Relaxed structures: P63/mmc Zr(10-11) on R-3m Ba3V2O8(01-12)

5 cells of Zr(10-11) on 2 of Ba3V2O8(01-12), with [1-543] along [20-2-1]; the film is strained by −1.8% and −3.2% in the plane and +2.7% along its normal. The learned potential PET-MAD placed the film on the substrate, for up to three pairs of terminations. DFT then relaxed up to 6 Å on each side of the interface, with the rest of the substrate held and the rest of the film rigid, and the same atoms of each slab alone.

The interface (Ba24O64V16Zr50), relaxed in r2SCAN+rVV10:
154
Lattice="5.7508 7.8337 0 -5.7508 7.8337 0 0 0 43.2" pbc="T T F"
O -0.013 6.183 6.517
O -0.013 14.017 6.517
Ba -2.883 5.485 7.085
Ba 2.868 5.485 7.085
O -0.033 1.034 7.326
O -0.033 8.868 7.326
V -0.01 7.279 7.808
V -0.01 15.112 7.808
O 1.462 3.849 8.617
O -1.462 3.852 8.621
O -1.462 11.685 8.621
O 1.462 11.683 8.617
O -4.303 7.022 8.755
O -1.448 7.007 8.777
O 1.448 7.022 8.755
O 4.303 7.007 8.777
Ba -2.868 9.367 8.847
Ba 2.883 9.367 8.847
V 0 3.64 9.494
V 0 11.474 9.494
O 0.001 2.114 10.253
O 0.001 9.947 10.253
Ba -2.874 5.387 10.602
Ba 2.877 5.387 10.602
O 0 4.824 10.741
O 0 12.658 10.741
O -2.877 8.113 11.173
O 2.874 8.113 11.173
Ba 0.001 7.557 11.331
Ba 0.001 15.391 11.331
O -2.874 10.846 11.67
O 2.877 10.846 11.67
V -2.875 9.316 12.396
V 2.875 9.316 12.396
O -4.274 5.928 13.09
O -1.476 5.928 13.09
O 1.476 5.928 13.09
O 4.274 5.927 13.09
Ba 0 3.612 13.232
Ba 0 11.446 13.232
O -4.274 9.13 13.375
O -1.476 9.13 13.375
O 1.476 9.13 13.375
O 4.275 9.13 13.375
V -2.875 5.742 14.069
V 2.875 5.742 14.069
O -2.875 4.199 14.791
O 2.875 4.199 14.791
Ba 0 7.494 15.082
Ba 0 15.327 15.082
O -2.875 6.955 15.285
O 2.875 6.955 15.285
O 0 2.38 15.691
O 0 10.214 15.691
Ba -2.875 9.675 15.894
Ba 2.875 9.675 15.894
O 0 5.136 16.185
O 0 12.97 16.185
V 0 3.593 16.907
V 0 11.427 16.907
O -4.352 8.038 17.601
O -1.399 8.038 17.601
O 1.399 8.038 17.601
O 4.352 8.038 17.601
Ba -2.875 5.723 17.743
Ba 2.875 5.723 17.743
O -1.399 3.407 17.886
O 1.399 3.407 17.886
O -1.399 11.241 17.886
O 1.399 11.241 17.886
V 0 0.019 18.579
V 0 7.852 18.579
O 0.008 6.301 19.261
O -0.024 14.131 19.254
Ba 2.873 9.588 19.624
Ba -2.882 9.582 19.7
O 0.002 1.2 19.832
O -0.012 9.039 19.83
O 2.878 4.439 20.163
O -2.888 4.477 20.194
Ba 0.022 11.789 20.334
Ba -0.033 3.944 20.35
O -2.934 7.221 20.627
O 2.859 7.209 20.716
V 2.862 5.64 21.392
V -2.903 5.71 21.4
O -1.527 2.272 22.13
O 1.466 10.106 22.173
O 1.413 5.418 22.259
O -1.443 5.571 22.284
Ba 0.137 7.752 22.251
Ba 5.609 7.75 22.261
O -1.452 13.264 22.28
O 1.398 13.361 22.286
O 1.416 2.129 22.457
O -1.531 9.844 22.525
V 2.864 9.96 23.168
V -2.961 9.807 23.488
Ba -0.054 3.982 23.848
Ba -0.05 11.728 23.815
O 2.938 8.349 23.875
O 2.943 11.337 24.261
O -3.145 8.347 24.639
O -2.951 11.234 24.669
Zr 2.752 8.146 25.95
Zr -2.911 6.743 26.084
Zr 2.802 4.943 26.296
Zr -2.954 9.77 26.302
Zr 2.721 11.295 26.324
Zr 0.09 0.38 26.828
Zr 0.208 6.586 26.8
Zr 0.148 9.733 26.95
Zr 0.147 12.904 26.98
Zr 0.053 3.504 27.147
Zr 4.004 6.625 28.817
Zr -1.677 8.172 28.827
Zr -1.792 5.105 28.873
Zr 3.982 9.72 28.862
Zr -1.746 11.33 28.907
Zr -4.383 6.671 29.194
Zr 1.384 8.171 29.22
Zr 1.337 1.899 29.315
Zr 1.341 5.091 29.308
Zr 1.323 11.333 29.35
Zr -0.435 3.494 31.417
Zr -0.435 6.628 31.417
Zr 5.316 8.194 31.417
Zr -0.435 9.761 31.417
Zr -0.435 12.895 31.417
Zr -3.134 5.064 31.761
Zr 2.617 6.631 31.761
Zr -3.134 8.197 31.761
Zr 2.617 9.764 31.761
Zr -3.134 11.331 31.761
Zr 0.852 1.925 33.919
Zr 0.852 5.059 33.919
Zr 0.852 8.192 33.919
Zr 0.852 11.325 33.919
Zr 0.852 14.459 33.919
Zr -1.849 3.495 34.353
Zr -1.849 6.629 34.353
Zr 3.902 8.196 34.353
Zr -1.849 9.762 34.353
Zr -1.849 12.896 34.353
Zr 2.018 3.494 36.364
Zr 2.018 6.628 36.364
Zr -3.733 8.194 36.364
Zr 2.018 9.761 36.364
Zr 2.018 12.895 36.364
Zr -0.605 1.932 36.666
Zr -0.605 5.066 36.666
Zr -0.605 8.199 36.666
Zr -0.604 11.332 36.666
Zr -0.605 14.466 36.666

The strained slab of P63/mmc Zr(10-11) alone (Zr50), relaxed in r2SCAN+rVV10:
50
Lattice="5.7508 7.8337 0 -5.7508 7.8337 0 0 0 24" pbc="T T F"
Zr 2.695 5.063 6.877
Zr -3.056 6.63 6.877
Zr 2.695 8.197 6.877
Zr -3.056 9.763 6.877
Zr 2.695 11.33 6.877
Zr 0.059 0.363 7.197
Zr 0.059 3.497 7.197
Zr 0.059 6.63 7.197
Zr 0.059 9.764 7.197
Zr 0.059 12.897 7.197
Zr -1.816 5.063 9.281
Zr 3.935 6.629 9.281
Zr -1.816 8.196 9.281
Zr 3.935 9.763 9.281
Zr -1.816 11.329 9.281
Zr 1.24 1.931 9.628
Zr 1.24 5.065 9.628
Zr -4.51 6.632 9.628
Zr 1.24 8.198 9.628
Zr 1.24 11.332 9.628
Zr -0.5 3.496 11.832
Zr -0.5 6.629 11.832
Zr 5.251 8.196 11.832
Zr -0.5 9.763 11.832
Zr -0.5 12.896 11.832
Zr 2.552 3.499 12.175
Zr -3.199 5.066 12.175
Zr 2.552 6.632 12.175
Zr -3.199 8.199 12.175
Zr 2.552 9.766 12.175
Zr 0.787 1.927 14.333
Zr 0.787 5.06 14.333
Zr 0.787 8.194 14.333
Zr 0.787 11.327 14.333
Zr 0.787 14.461 14.333
Zr -1.914 3.497 14.767
Zr -1.914 6.631 14.767
Zr 3.837 8.197 14.767
Zr -1.914 9.764 14.767
Zr -1.914 12.898 14.767
Zr 1.953 3.496 16.778
Zr 1.953 6.63 16.778
Zr -3.798 8.196 16.778
Zr 1.953 9.763 16.778
Zr 1.953 12.896 16.778
Zr -0.67 1.934 17.08
Zr -0.67 5.067 17.08
Zr -0.67 8.201 17.08
Zr -0.67 11.334 17.08
Zr -0.67 14.468 17.08
